Relaxed crystal structures

La6ZnSi2 (P-62m), relaxed in revTPSS:
{"group": "P-62m", "cell": {"a": 8.085, "c": 4.477}, "sites": [["La", "3f", 0.2567, 0, 0], ["La", "3g", 0.5617, 0, 0.5], ["Zn", "1b", 0, 0, 0.5], ["Si", "2c", "1/3", "2/3", 0]]}

La6ZnSi2 (Immm), relaxed in revTPSS:
{"group": "Immm", "cell": {"a": 9.935, "b": 10.18, "c": 10.375}, "sites": [["La", "8l", 0, 0.2005, 0.2508], ["La", "8m", 0.2888, 0, 0.3257], ["La", "8n", 0.2647, 0.175, 0], ["Zn", "2a", 0, 0, 0], ["Zn", "2c", 0.5, 0.5, 0], ["Si", "4g", 0, 0.3703, 0], ["Si", "4j", 0.5, 0, 0.1142]]}

Na6Au2Zn (R-3m), relaxed in r2SCAN:
{"group": "R-3m", "cell": {"a": 5.13, "c": 29.443}, "sites": [["Na", "6c", 0, 0, 0.1894], ["Na", "6c", 0, 0, 0.2982], ["Na", "6c", 0, 0, 0.4225], ["Au", "6c", 0, 0, 0.0859], ["Zn", "3a", 0, 0, 0]]}

Li6Ir2Zn (R-3m), relaxed in r2SCAN:
{"group": "R-3m", "cell": {"a": 7.435, "c": 7.514}, "sites": [["Li", "18f", 0.3294, 0, 0], ["Ir", "6c", 0, 0, 0.1674], ["Zn", "3b", 0, 0, 0.5]]}

Li6Ir2Zn (P-3m1), relaxed in r2SCAN:
{"group": "P-3m1", "cell": {"a": 4.194, "c": 7.663}, "sites": [["Zn", "1a", 0, 0, 0], ["Li", "2d", "1/3", "2/3", 0.1152], ["Li", "2d", "1/3", "2/3", 0.4382], ["Ir", "2d", "1/3", "2/3", 0.7871], ["Li", "2c", 0, 0, 0.32]]}

Li6Au2Zn (R-3m), relaxed in r2SCAN:
{"group": "R-3m", "cell": {"a": 7.636, "c": 7.959}, "sites": [["Li", "18f", 0.329, 0, 0], ["Au", "6c", 0, 0, 0.177], ["Zn", "3b", 0, 0, 0.5]]}

Li6Au2Zn (P-3m1), relaxed in r2SCAN:
{"group": "P-3m1", "cell": {"a": 4.393, "c": 8.093}, "sites": [["Zn", "1a", 0, 0, 0], ["Li", "2d", "1/3", "2/3", 0.1007], ["Li", "2d", "1/3", "2/3", 0.4319], ["Au", "2d", "1/3", "2/3", 0.7713], ["Li", "2c", 0, 0, 0.3155]]}

Ba6Pt2Zn (C2/m), relaxed in r2SCAN:
{"group": "C2/m", "cell": {"a": 17.984, "b": 4.331, "c": 10.738, "beta": 105.08}, "sites": [["Zn", "2a", 0, 0, 0], ["Pt", "4i", 0.1283, 0, 0.1819], ["Ba", "4i", 0.6433, 0, 0.9873], ["Ba", "4i", 0.5481, 0, 0.3112], ["Ba", "4i", 0.7789, 0, 0.3405]]}

Na6Au2Zn (C2/m), relaxed in r2SCAN:
{"group": "C2/m", "cell": {"a": 14.122, "b": 4.395, "c": 7.954, "beta": 102.05}, "sites": [["Zn", "2a", 0, 0, 0], ["Au", "4i", 0.1655, 0, 0.2124], ["Na", "4i", 0.6602, 0, 0.9576], ["Na", "4i", 0.5489, 0, 0.3099], ["Na", "4i", 0.8077, 0, 0.3845]]}
